Relaxed point defects in Sr4HfO6 (R-3c)

Each is one defect in a periodic cell, named by the atoms that it adds and removes. Nearby atoms may have rearranged, and its site needn't be the most stable one. Unless it was free, the lattice is the bulk crystal's, which may come from another functional.

One interstitial P atom (Hf6O36PSr24, charge -1), loosely relaxed in r2SCAN:
67
Lattice="4.9622 -8.5948 0 -4.9622 -8.5948 0 0 0 -12.1205" pbc="T T T"
O -0.955 -12.822 -11.391
O 1.719 -11.543 -11.415
O -0.657 -9.861 -11.367
Sr -3.16 -11.246 -11.185
Sr 1.777 -8.787 -11.112
Sr -0.077 -5.736 -11.098
Sr 1.386 -14.353 -11.046
O 3.909 -7.29 -10.996
O -0.595 -1.644 -10.968
O -3.256 -8.394 -10.928
Hf 0.065 -11.413 -10.137
Sr 3.009 -5.384 -9.412
O 0.94 -7.086 -9.345
O -1.716 -5.999 -9.301
O 0.65 -4.191 -9.294
Sr -1.398 -8.633 -9.074
Sr -1.771 -3.098 -9.091
Sr 0.135 -0.256 -9.131
O 0.946 -12.862 -9.031
O -1.663 -11.303 -8.966
O 0.98 -10.049 -8.885
Hf -0.034 -5.782 -8.059
P -0.801 -15.493 -7.506
O 3.888 -9.929 -7.269
O -0.73 -13.874 -7.156
O -3.24 -9.121 -7.225
Sr -0.001 -11.618 -7.096
Sr 1.683 -8.45 -7.057
Sr -3.15 -5.855 -7.031
Sr 1.52 -3.038 -7.036
O -0.774 -7.332 -6.858
O -1.064 -4.367 -6.879
O 1.502 -5.623 -6.729
Hf 0.075 -0.182 -5.988
O 0.619 -9.92 -5.259
O -1.663 -11.734 -5.201
O 1.192 -12.778 -5.143
Sr 3.185 -11.249 -4.99
Sr -1.743 -8.877 -5.048
Sr -0.135 -5.751 -5.025
Sr -1.479 -14.372 -4.917
O -3.878 -7.344 -4.843
O 0.691 -1.711 -4.771
O 3.335 -8.571 -4.709
Hf 0.026 -11.486 -4.036
O -1.068 -7.095 -3.192
O 1.642 -5.993 -3.236
O -0.649 -4.173 -3.196
Sr -4.888 -8.654 -3.01
Sr 1.438 -8.635 -3.013
Sr -3.189 -5.544 -2.994
Sr 1.8 -3.125 -3.006
O -0.632 -13.071 -2.792
O 1.692 -11.205 -2.777
O -1.037 -10.134 -2.808
Hf -0.005 -5.753 -1.993
O 3.306 -8.845 -1.262
O 0.673 -15.648 -1.247
O -3.872 -9.981 -1.226
Sr 0.013 -11.444 -1.028
Sr -1.767 -8.402 -1.012
Sr 3.214 -5.973 -1.042
Sr -1.421 -2.865 -1.023
O 0.645 -7.316 -0.77
O -1.703 -5.505 -0.778
O 1.082 -4.435 -0.762
Hf 0.004 -0.012 -0.018

One interstitial P atom (Hf6O36PSr24, charge +1), loosely relaxed in r2SCAN:
67
Lattice="4.9622 -8.5948 0 -4.9622 -8.5948 0 0 0 -12.1205" pbc="T T T"
Hf -0.021 -17.139 -12.114
Sr -2.96 -11.178 -11.734
O -0.961 -12.818 -11.347
O -0.706 -9.948 -11.284
O 1.709 -11.625 -11.245
Sr 0.034 -5.688 -11.175
Sr 1.447 -14.315 -11.148
Sr 1.776 -8.776 -11.122
O -3.255 -8.235 -10.984
O -0.671 -1.57 -10.978
O 3.898 -7.279 -10.865
Hf 0.066 -11.506 -10.113
O 1.013 -4.201 -9.557
O -1.607 -5.79 -9.361
O 1.007 -7.076 -9.349
Sr -1.435 -8.586 -9.17
Sr -1.705 -14.231 -9.09
P -3.406 -11.283 -9.086
Sr -4.877 -8.733 -9.093
Sr 3.193 -11.637 -9.017
O 0.664 -13.009 -8.838
O 0.864 -10.101 -8.822
O -1.817 -11.565 -8.641
Hf 0.008 -5.808 -8.071
O -0.606 -15.609 -7.318
O 3.803 -9.89 -7.201
O -3.264 -8.798 -7.205
Sr -3.214 -5.927 -7.063
Sr -0.052 -11.468 -7.008
Sr 1.752 -8.407 -7.035
O -0.707 -7.291 -6.941
O -0.957 -4.364 -6.899
O 1.662 -5.571 -6.843
Sr 1.231 -3.034 -6.431
Hf 4.933 -8.547 -6.067
O 1.064 -12.741 -5.248
O 0.567 -9.84 -5.229
O -1.694 -11.706 -5.143
Sr -0.064 -5.826 -5.057
Sr -1.42 -14.336 -5.022
Sr 3.128 -11.192 -4.993
Sr -1.838 -8.804 -5.034
O 3.231 -8.311 -4.843
O -3.973 -7.167 -4.845
O 0.623 -1.464 -4.719
Hf -0.005 -11.434 -3.992
O -1.098 -7.077 -3.251
O 1.66 -5.982 -3.292
O -0.629 -4.158 -3.341
Sr -0.072 -17.06 -3.031
Sr 1.755 -14.083 -3.039
Sr 1.396 -8.562 -3.022
Sr 1.75 -3.034 -3.03
O -0.61 -13.023 -2.774
O 1.72 -11.183 -2.814
O -1.045 -10.129 -2.724
Hf -0.015 -5.71 -2.072
O -4 -9.864 -1.34
O 0.621 -15.545 -1.218
O 3.234 -8.737 -1.215
Sr -1.786 -8.303 -1.067
Sr 0.116 -11.45 -1.008
Sr 3.207 -5.936 -1.043
Sr -1.377 -2.808 -1.032
O 1.064 -4.386 -0.918
O 0.583 -7.291 -0.816
O -1.682 -5.409 -0.835

One interstitial P atom (Hf6O36PSr24, charge +3), loosely relaxed in r2SCAN:
67
Lattice="4.9622 -8.5948 0 -4.9622 -8.5948 0 0 0 -12.1205" pbc="T T T"
Sr -2.716 -11.183 -11.866
O -0.809 -12.872 -11.428
O -0.576 -9.914 -11.443
Sr 1.681 -8.688 -11.186
Sr -0.01 -5.601 -11.178
Sr 1.53 -14.215 -11.119
O 1.844 -11.513 -11.141
O -3.219 -8.221 -10.938
O 3.89 -7.549 -10.732
O 0.328 -2.312 -10.361
Hf 0.083 -11.444 -10.19
O 1.196 -4.44 -9.468
O -2.168 -11.146 -9.353
O 0.869 -7.128 -9.361
O -1.635 -5.633 -9.326
Sr -1.393 -8.555 -9.162
P 1.227 -2.901 -9.167
Sr 3.296 -5.751 -9.117
Sr -4.803 -8.735 -9
O 0.497 -12.937 -8.827
Sr 3.004 -11.672 -8.782
O 0.697 -10.097 -8.78
Hf -0.004 -5.818 -8.052
O -0.549 -15.617 -7.325
O 3.784 -9.881 -7.194
Sr -0.363 -11.432 -7.069
O -3.283 -8.946 -7.11
Sr 1.69 -8.444 -7.023
Sr -3.254 -5.862 -7.015
O -0.759 -7.279 -6.926
O 1.674 -5.568 -6.861
O -0.969 -4.363 -6.845
Sr 1.106 -2.942 -6.409
Hf 4.897 -8.531 -6.024
O 0.942 -12.701 -5.373
O 0.475 -9.833 -5.272
O -1.802 -11.685 -5.123
Sr -0.029 -5.831 -5.056
Sr -1.448 -14.311 -5.04
Sr 3.065 -11.202 -5.031
Sr -1.87 -8.766 -5.009
O 3.185 -8.291 -4.838
O -4 -7.157 -4.815
O 0.526 -1.454 -4.645
Hf -0.047 -11.43 -4.039
O -0.623 -4.146 -3.354
O 1.682 -5.974 -3.267
O -1.065 -7.076 -3.235
Sr 1.781 -14.069 -3.094
Sr 1.364 -8.568 -3.056
Sr -3.221 -11.593 -3.048
Sr 4.823 -8.455 -3.02
O 1.744 -11.181 -2.919
O -0.571 -13.04 -2.807
O -1.025 -10.163 -2.676
Hf -0.002 -5.687 -2.085
O -4.01 -9.837 -1.258
O 0.591 -15.487 -1.164
Sr -1.283 -2.804 -1.164
Sr 0.303 -11.494 -1.06
O 3.291 -8.86 -1.057
Sr -1.673 -8.312 -1.081
Sr 3.176 -5.862 -1.108
O -1.697 -5.346 -0.86
O 1.083 -4.337 -0.928
O 0.611 -7.226 -0.805
Hf 0.109 -16.992 -0.036

One interstitial P atom (Hf6O36PSr24, charge +5), loosely relaxed in r2SCAN:
67
Lattice="4.9622 -8.5948 0 -4.9622 -8.5948 0 0 0 -12.1205" pbc="T T T"
Sr -2.661 -11.05 -11.927
O -0.694 -12.855 -11.469
O -0.52 -9.864 -11.45
Sr 1.691 -8.58 -11.194
Sr 1.585 -14.185 -11.137
O 1.955 -11.444 -11.142
Sr 0.119 -5.284 -11.072
O -3.262 -8.269 -10.943
O 3.885 -7.432 -10.783
Hf 0.186 -11.426 -10.214
O 0.538 -2.335 -10.142
O -1.96 -11.429 -9.543
Sr -1.294 -8.486 -9.4
O 0.947 -6.916 -9.361
O -1.574 -5.579 -9.356
Sr -1.674 -14.267 -9.09
P -3.397 -11.288 -9.051
Sr 0.002 -0.089 -9.087
O 0.554 -12.87 -8.8
Sr 3.015 -11.718 -8.753
O 0.672 -10.015 -8.806
O 1.126 -4.073 -8.574
O -3.296 -10.222 -7.947
Hf -0.108 -5.882 -7.943
O -0.452 -15.689 -7.393
O 3.773 -9.905 -7.197
Sr -0.429 -11.34 -7.086
Sr 1.628 -14.351 -6.968
Sr 1.573 -8.46 -7.016
O -1 -7.42 -7.025
O -1.108 -4.477 -6.73
O 1.535 -5.871 -6.646
Sr 0.982 -3.262 -6.192
Hf 4.684 -8.547 -5.968
O 0.888 -12.643 -5.369
O 0.391 -9.77 -5.231
O -1.839 -11.702 -5.117
Sr 2.987 -11.274 -5.023
Sr -0.192 -6.016 -4.971
Sr -1.538 -14.274 -4.946
O -3.979 -7.207 -4.942
Sr -1.943 -8.831 -4.844
O 3.151 -8.293 -4.82
O 0.627 -1.372 -4.783
Hf -0.086 -11.413 -4.027
O -0.597 -4.127 -3.392
O 1.631 -6.001 -3.229
Sr 1.768 -14.035 -3.062
O -1.132 -7.072 -3.088
Sr -0.076 -17.034 -3.021
Sr -3.224 -11.597 -3.011
Sr 1.356 -8.548 -2.974
O 1.724 -11.157 -2.936
O -0.588 -13.026 -2.809
O -1.088 -10.144 -2.644
Hf -0.005 -5.628 -2
O -4.101 -9.823 -1.252
O 0.653 -15.449 -1.215
Sr -1.324 -2.73 -1.198
Sr 0.318 -11.467 -1.066
O 3.265 -8.737 -1.111
Sr 3.187 -5.812 -1.084
Sr -1.656 -8.228 -1.013
O 1.131 -4.247 -0.92
O -1.659 -5.217 -0.795
O 0.581 -7.087 -0.664
Hf 0.088 -16.908 -0.086

One interstitial P atom (Hf6O36PSr24, charge -2, atomic moments summing to 0.6 μB), loosely relaxed in r2SCAN:
67
Lattice="4.9622 -8.5948 0 -4.9622 -8.5948 0 0 0 -12.1205" pbc="T T T"
O -0.928 -12.84 -11.383
O 1.712 -11.497 -11.426
O -0.685 -9.872 -11.382
Sr -3.162 -11.238 -11.175
Sr 1.767 -8.783 -11.123
Sr -0.079 -5.734 -11.086
Sr 1.359 -14.383 -10.995
O 3.883 -7.308 -11.019
O -0.585 -1.674 -10.984
O -3.267 -8.392 -10.931
Hf 0.069 -11.401 -10.136
Sr 3.011 -5.382 -9.394
O 0.968 -7.071 -9.349
O -1.704 -6.009 -9.293
O 0.645 -4.19 -9.285
Sr -1.435 -8.635 -9.054
Sr -1.749 -3.087 -9.07
Sr 0.08 -0.243 -9.101
O 0.988 -12.817 -9.025
O -1.666 -11.307 -8.982
O 0.947 -10.012 -8.897
Hf -0.02 -5.79 -8.054
P -0.708 -15.473 -7.512
O -0.745 -13.818 -7.177
O 3.823 -10.049 -7.231
O -3.22 -9.14 -7.233
Sr -0.014 -11.591 -7.1
Sr 1.727 -8.453 -7.063
Sr -3.136 -5.818 -7.014
Sr 1.482 -3.009 -7.007
O -0.755 -7.344 -6.856
O -1.039 -4.401 -6.856
O 1.51 -5.645 -6.72
Hf 0.031 -0.101 -6.049
O 0.62 -9.912 -5.254
O -1.664 -11.717 -5.193
O 1.197 -12.77 -5.142
Sr -1.763 -8.884 -5.064
Sr 3.208 -11.249 -5.019
Sr -0.121 -5.772 -5.012
Sr -1.478 -14.363 -4.949
O -3.814 -7.352 -4.803
O 0.668 -1.734 -4.804
O 3.298 -8.52 -4.724
Hf 0.034 -11.481 -4.039
O -1.047 -7.104 -3.18
O 1.649 -5.99 -3.219
O -0.646 -4.184 -3.185
Sr -4.897 -8.679 -3.061
Sr 1.438 -8.634 -3.017
Sr -3.192 -5.569 -3.005
Sr 1.792 -3.119 -3.031
O -0.618 -13.076 -2.795
O 1.689 -11.196 -2.771
O -1.038 -10.138 -2.803
Hf -0.003 -5.755 -1.982
O 0.667 -15.662 -1.256
O 3.301 -8.863 -1.272
O -3.869 -9.988 -1.24
Sr 0.004 -11.453 -1.027
Sr -1.775 -8.405 -1.013
Sr 3.226 -5.978 -1.042
Sr -1.435 -2.863 -1.027
O 0.642 -7.32 -0.757
O -1.704 -5.505 -0.766
O 1.088 -4.441 -0.749
Hf 0.002 -0.03 -0.025

One interstitial P atom (Hf6O36PSr24, atomic moments summing to 0.6 μB), loosely relaxed in r2SCAN:
67
Lattice="4.9622 -8.5948 0 -4.9622 -8.5948 0 0 0 -12.1205" pbc="T T T"
O -0.956 -12.815 -11.398
O 1.721 -11.555 -11.397
O -0.664 -9.869 -11.354
Sr -3.163 -11.229 -11.191
Sr 1.393 -14.339 -11.083
Sr 1.769 -8.794 -11.121
Sr -0.09 -5.739 -11.108
O 3.923 -7.283 -10.964
O -0.593 -1.642 -10.958
O -3.265 -8.386 -10.917
Hf 0.06 -11.423 -10.13
Sr 2.982 -5.357 -9.465
O 0.94 -7.1 -9.359
O -1.716 -6 -9.285
O 0.65 -4.2 -9.294
Sr 0.069 -0.232 -9.159
Sr -1.415 -8.634 -9.101
Sr -1.783 -3.119 -9.096
O 0.916 -12.904 -9.024
O -1.673 -11.309 -8.948
O 0.974 -10.071 -8.87
Hf -0.019 -5.799 -8.075
P -0.916 -15.464 -7.465
O 3.864 -9.893 -7.273
O -3.304 -9.009 -7.269
O -0.719 -13.913 -7.174
Sr 0.004 -11.622 -7.093
Sr 1.525 -3.038 -7.058
Sr 1.63 -8.502 -7.045
Sr -3.093 -5.884 -6.996
O -1.027 -4.383 -6.861
O -0.759 -7.332 -6.846
O 1.579 -5.675 -6.781
Hf 0.075 -0.216 -5.959
O 0.607 -9.923 -5.273
O 1.179 -12.793 -5.154
O -1.662 -11.761 -5.209
Sr 3.185 -11.289 -4.982
Sr -1.731 -8.854 -5.028
Sr -0.045 -5.755 -5.026
O -3.893 -7.338 -4.853
Sr -1.422 -14.352 -4.821
O 0.692 -1.721 -4.781
O 3.325 -8.516 -4.749
Hf 0.028 -11.478 -4.034
O -1.048 -7.091 -3.218
O 1.676 -5.99 -3.211
O -0.63 -4.176 -3.207
Sr -3.158 -11.716 -2.988
Sr -4.905 -8.646 -3.003
Sr 1.432 -8.626 -3.004
Sr -3.168 -5.536 -2.989
O -0.618 -13.061 -2.782
O 1.703 -11.199 -2.794
O -1.034 -10.128 -2.817
Hf 0.001 -5.751 -1.993
O 3.302 -8.836 -1.254
O 0.674 -15.648 -1.25
O -3.88 -9.972 -1.23
Sr 0.025 -11.432 -1.024
Sr -1.762 -8.4 -1.014
Sr 3.217 -5.965 -1.028
Sr -1.414 -2.863 -1.018
O 0.636 -7.323 -0.773
O -1.705 -5.5 -0.794
O 1.077 -4.433 -0.757
Hf -4.956 -8.601 -0.02

One interstitial P atom (Hf6O36PSr24, charge +2, atomic moments summing to 0.6 μB), loosely relaxed in r2SCAN:
67
Lattice="4.9622 -8.5948 0 -4.9622 -8.5948 0 0 0 -12.1205" pbc="T T T"
Sr -2.966 -11.127 -11.775
O -0.994 -12.81 -11.338
O 1.72 -11.631 -11.262
O -0.708 -9.946 -11.297
Sr 1.463 -14.333 -11.151
Sr 0.042 -5.647 -11.163
Sr 1.756 -8.749 -11.144
O -3.246 -8.285 -10.955
O -0.57 -1.628 -10.983
O 3.897 -7.305 -10.859
Hf 0.087 -11.503 -10.15
O -1.599 -5.767 -9.352
O 0.975 -4.135 -9.448
O 1.008 -7.042 -9.348
Sr -1.402 -8.554 -9.173
Sr -1.689 -14.257 -9.091
P -3.402 -11.291 -9.086
Sr -4.895 -8.702 -9.092
Sr 3.152 -11.651 -9.014
O 0.635 -12.991 -8.837
O 0.84 -10.097 -8.83
O -1.858 -11.501 -8.746
Hf -0.006 -5.824 -8.033
O -0.585 -15.62 -7.323
O 3.839 -9.921 -7.231
O -3.263 -8.915 -7.2
Sr -0.091 -11.454 -7.019
Sr 1.759 -8.43 -7.03
Sr -3.229 -5.896 -7.042
O -0.712 -7.302 -6.923
O 1.671 -5.542 -6.85
O -0.956 -4.359 -6.885
Sr 1.192 -3.001 -6.397
Hf 4.939 -8.555 -6.062
O 1.038 -12.744 -5.278
O -1.722 -11.706 -5.155
O 0.564 -9.851 -5.242
Sr -1.425 -14.332 -5.021
Sr 3.111 -11.194 -4.986
Sr -1.833 -8.808 -5.019
Sr -0.053 -5.83 -5.037
O 3.228 -8.325 -4.865
O -3.953 -7.185 -4.862
O 0.597 -1.477 -4.697
Hf -0.014 -11.444 -4.003
O 1.669 -5.992 -3.278
O -0.623 -4.161 -3.333
O -1.082 -7.077 -3.234
Sr -0.082 -17.044 -3.031
Sr 1.765 -14.081 -3.04
Sr 1.39 -8.57 -3.022
Sr 1.75 -3.033 -3.031
O -0.606 -13.036 -2.788
O 1.712 -11.198 -2.829
O -1.044 -10.136 -2.73
Hf -0.004 -5.707 -2.061
O -3.976 -9.847 -1.363
O 0.637 -15.549 -1.196
O 3.238 -8.761 -1.2
Sr -1.775 -8.29 -1.074
Sr 0.114 -11.465 -1.028
Sr 3.206 -5.932 -1.044
Sr -1.377 -2.813 -1.048
O 1.079 -4.362 -0.907
O 0.599 -7.27 -0.787
O -1.671 -5.412 -0.821
Hf -0.018 -17.147 0

One interstitial P atom (Hf6O36PSr24, charge +4, atomic moments summing to 0.4 μB), loosely relaxed in r2SCAN:
67
Lattice="4.9622 -8.5948 0 -4.9622 -8.5948 0 0 0 -12.1205" pbc="T T T"
Sr -2.688 -11.019 -11.9
O -0.747 -12.808 -11.499
O -0.518 -9.848 -11.436
O 1.895 -11.531 -11.196
Sr 1.743 -8.585 -11.165
Sr 1.53 -14.201 -11.14
Sr 0.125 -5.298 -11.067
O -3.25 -8.315 -10.973
O 3.966 -7.217 -10.844
Hf 0.175 -11.435 -10.221
O 0.6 -2.392 -10.103
O -1.921 -11.457 -9.499
Sr -1.306 -8.488 -9.393
O -1.573 -5.591 -9.363
O 0.961 -6.921 -9.346
Sr -1.669 -14.247 -9.085
Sr -0.014 -0.106 -9.128
P -3.356 -11.322 -9.006
O 0.549 -12.883 -8.806
Sr 3.045 -11.658 -8.834
O 0.69 -10.025 -8.813
O 1.169 -4.108 -8.526
O -3.269 -10.248 -7.915
Hf -0.115 -5.884 -7.937
O -0.558 -15.69 -7.369
O 3.808 -9.943 -7.159
Sr -0.417 -11.335 -7.089
Sr 1.613 -14.359 -7.01
Sr 1.6 -8.447 -7.034
O -0.995 -7.426 -7.023
O -1.126 -4.482 -6.739
O 1.504 -5.875 -6.606
Sr 0.956 -3.254 -6.17
Hf 4.693 -8.547 -5.97
O 0.883 -12.651 -5.376
O 0.403 -9.78 -5.245
O -1.842 -11.707 -5.122
Sr -1.54 -14.291 -4.956
Sr 2.981 -11.27 -5.023
O -3.955 -7.202 -4.963
Sr -0.224 -6.016 -4.96
Sr -1.935 -8.835 -4.857
O 3.161 -8.312 -4.81
O 0.659 -1.361 -4.767
Hf -0.089 -11.416 -4.035
O -0.605 -4.122 -3.392
O 1.622 -5.991 -3.239
Sr 1.762 -14.029 -3.054
O -1.144 -7.071 -3.078
Sr -0.061 -17.022 -3.018
Sr 1.355 -8.534 -2.968
Sr 1.727 -2.996 -3.002
O 1.716 -11.152 -2.939
O -0.589 -13.022 -2.815
O -1.098 -10.139 -2.665
Hf -0.003 -5.62 -1.999
O -4.112 -9.833 -1.281
O 0.678 -15.481 -1.234
O 3.245 -8.68 -1.168
Sr 0.293 -11.439 -1.075
Sr 3.203 -5.823 -1.07
Sr -1.332 -2.708 -1.137
Sr -1.662 -8.22 -1.003
O 1.126 -4.242 -0.915
O -1.656 -5.234 -0.787
O 0.59 -7.077 -0.669
Hf 0.046 -16.931 -0.063

One interstitial Ni atom (Hf6NiO36Sr24, charge +2), loosely relaxed in r2SCAN:
67
Lattice="4.9622 -8.5948 0 -4.9622 -8.5948 0 0 0 -12.1205" pbc="T T T"
O -1.056 -12.745 -11.302
O 1.665 -11.652 -11.253
Sr -3.131 -11.119 -11.26
O -0.64 -9.852 -11.342
Sr 1.415 -14.259 -11.167
Sr 1.745 -8.717 -11.135
Sr 0.042 -5.53 -11.113
O -3.286 -8.245 -10.962
O 3.865 -7.195 -10.966
O -0.634 -1.536 -10.967
Hf 0.001 -11.41 -10.092
O 1.006 -6.928 -9.356
O -1.658 -5.703 -9.34
Sr -0.012 -17.06 -9.216
Sr -1.386 -8.487 -9.221
Sr 3.151 -5.473 -9.102
Sr -1.742 -3.028 -9.138
O -1.846 -11.041 -8.972
O 0.78 -3.881 -9.049
O 0.465 -12.962 -8.793
O 1.025 -10.069 -8.825
Ni -3.589 -10.721 -8.339
Hf -0.051 -5.714 -8.041
O -3.126 -9.094 -7.47
O -0.376 -1.667 -7.524
O -0.657 -15.755 -7.33
Sr -0.235 -11.335 -7.053
Sr 1.684 -8.336 -7.062
Sr -3.271 -5.782 -7.073
O -0.703 -7.339 -6.994
O 1.635 -5.697 -6.743
O -1.084 -4.49 -6.702
Sr 1.103 -3.351 -6.153
Hf -4.877 -8.672 -6.142
O 0.997 -12.752 -5.31
O 0.547 -9.854 -5.224
O -1.721 -11.795 -5.134
Sr -1.42 -14.4 -5.021
Sr 3.075 -11.29 -4.957
Sr -1.823 -8.898 -4.98
O 3.328 -8.616 -5.046
O -3.881 -7.28 -5.016
Sr -0.146 -6.035 -5.002
O 0.777 -1.475 -4.725
Hf -0.02 -11.499 -4.006
O -0.551 -4.183 -3.377
O 1.668 -6.114 -3.272
Sr -0.042 -17.11 -3.088
O -1.126 -7.109 -3.131
Sr 1.77 -14.107 -2.985
Sr 1.355 -8.64 -2.969
Sr -3.161 -11.61 -2.888
O -0.627 -13.063 -2.784
O 1.712 -11.288 -2.822
O -1.011 -10.131 -2.759
Hf 0.008 -5.708 -2.029
O 0.621 -15.552 -1.27
O -3.936 -9.857 -1.276
O 3.251 -8.791 -1.277
Sr 0.04 -11.468 -0.988
Sr -1.766 -8.338 -0.998
Sr 3.178 -5.914 -1.02
Sr -1.403 -2.81 -1.024
O 1.062 -4.321 -0.858
O -1.671 -5.375 -0.814
O 0.621 -7.21 -0.724
Hf -0.029 -17.122 -0.066

One interstitial Ni atom (Hf6NiO36Sr24, charge +4, atomic moments summing to 1.8 μB), loosely relaxed in r2SCAN:
67
Lattice="4.9622 -8.5948 0 -4.9622 -8.5948 0 0 0 -12.1205" pbc="T T T"
Sr -2.807 -11.16 -11.731
O -0.835 -12.815 -11.411
O -0.634 -9.895 -11.392
O 1.864 -11.497 -11.216
Sr 1.696 -8.64 -11.182
Sr 1.533 -14.202 -11.121
Sr 0.057 -5.445 -11.102
O -3.26 -8.195 -10.94
O 3.85 -7.331 -10.907
Hf 0.141 -11.423 -10.166
O 0.105 -2.016 -10.244
Sr -1.359 -8.513 -9.294
O 0.982 -6.968 -9.349
O -1.633 -5.707 -9.331
Sr -1.748 -14.111 -9.086
O -1.793 -11.418 -9.093
Ni -3.537 -11.034 -9.079
Sr 4.883 -8.459 -9.094
O 0.924 -4.156 -9.063
Sr 3.11 -11.663 -8.869
O 0.618 -12.908 -8.825
O 0.817 -10.011 -8.84
Hf -0.071 -5.824 -8.005
O -3.28 -9.67 -7.908
O -0.51 -15.59 -7.279
O 3.771 -9.861 -7.229
Sr -0.235 -11.353 -7.064
Sr 1.635 -8.408 -7.043
O -0.864 -7.354 -6.954
Sr -3.267 -5.782 -6.995
O -1.011 -4.39 -6.781
O 1.619 -5.681 -6.748
Sr 1.174 -3.149 -6.434
Hf 4.762 -8.566 -6.002
O 0.989 -12.703 -5.327
O -1.755 -11.707 -5.153
O 0.523 -9.807 -5.233
Sr -1.453 -14.291 -4.989
Sr 3.089 -11.264 -5.018
Sr -0.098 -5.915 -5.001
Sr -1.837 -8.833 -4.905
O -3.872 -7.281 -4.946
O 3.238 -8.305 -4.815
O 0.648 -1.462 -4.819
Hf -0.017 -11.432 -4.023
O -0.604 -4.15 -3.336
O -1.083 -7.091 -3.155
O 1.673 -5.998 -3.249
Sr 1.788 -14.07 -3.061
Sr -0.015 -17.117 -3.033
Sr -3.184 -11.65 -3.028
Sr 1.401 -8.569 -2.991
O 1.746 -11.195 -2.892
O -0.582 -13.029 -2.806
O -1.04 -10.135 -2.715
Hf 0.009 -5.685 -2.028
O 0.647 -15.523 -1.242
O -3.998 -9.864 -1.235
Sr -1.329 -2.798 -1.158
O 3.303 -8.848 -1.121
Sr 3.202 -5.868 -1.068
Sr 0.228 -11.455 -1.05
Sr -1.676 -8.288 -1.03
O 1.122 -4.315 -0.902
O -1.661 -5.331 -0.811
O 0.612 -7.186 -0.721
Hf 0.098 -16.971 -0.065

One interstitial Ni atom (Hf6NiO36Sr24, charge +3, atomic moments summing to 0.9 μB), loosely relaxed in r2SCAN:
67
Lattice="4.9622 -8.5948 0 -4.9622 -8.5948 0 0 0 -12.1205" pbc="T T T"
O -0.645 -9.862 -11.351
O -1.051 -12.749 -11.301
O 1.675 -11.651 -11.254
Sr -3.093 -11.105 -11.34
Sr 1.43 -14.26 -11.177
Sr 1.739 -8.708 -11.148
Sr 0.053 -5.516 -11.13
O 3.857 -7.207 -10.963
O -3.281 -8.246 -10.941
O -0.589 -1.559 -10.946
Hf 0.021 -11.419 -10.108
O 0.998 -6.9 -9.365
O -1.636 -5.643 -9.361
Sr -1.349 -8.48 -9.277
Sr -0.037 -17.049 -9.234
Sr 3.181 -11.626 -9.134
Sr 3.166 -5.497 -9.105
O -1.86 -11.035 -9.006
O 0.828 -3.794 -8.969
O 0.456 -12.947 -8.784
O 1.019 -10.061 -8.83
Ni -3.582 -10.742 -8.344
Hf -0.079 -5.747 -8.019
O -3.085 -9.218 -7.504
O -0.336 -1.684 -7.523
O -0.631 -15.768 -7.343
Sr -0.258 -11.311 -7.051
Sr 1.664 -8.333 -7.059
Sr -3.297 -5.757 -7.06
O -0.744 -7.357 -7.022
O 1.62 -5.694 -6.753
O -1.102 -4.499 -6.698
Hf -4.904 -8.663 -6.113
Sr 1.052 -3.389 -6.052
O 0.979 -12.745 -5.315
O 0.538 -9.843 -5.218
O -1.734 -11.783 -5.131
O 3.323 -8.627 -5.057
Sr -1.435 -14.383 -5.009
O -3.889 -7.279 -5.027
Sr -0.159 -6.077 -5.005
Sr 3.05 -11.303 -4.946
Sr -1.828 -8.903 -4.921
O 0.794 -1.448 -4.723
Hf -0.026 -11.497 -4.006
O -0.515 -4.185 -3.415
O 1.665 -6.134 -3.28
Sr 4.908 -8.508 -3.07
O -1.141 -7.105 -3.123
Sr 1.761 -14.103 -2.975
Sr 1.354 -8.644 -2.952
Sr -3.15 -11.603 -2.872
O -0.641 -13.061 -2.791
O 1.715 -11.302 -2.826
O -1.003 -10.125 -2.75
Hf 0.013 -5.702 -2.042
O 0.623 -15.552 -1.256
O -3.922 -9.842 -1.282
O 3.251 -8.803 -1.256
Sr 0.054 -11.479 -0.998
Sr -1.76 -8.321 -1.002
Sr 3.181 -5.917 -1.022
Sr -1.389 -2.806 -1.016
O 1.072 -4.318 -0.872
O -1.664 -5.361 -0.828
O 0.622 -7.198 -0.726
Hf -0.023 -17.124 -0.065
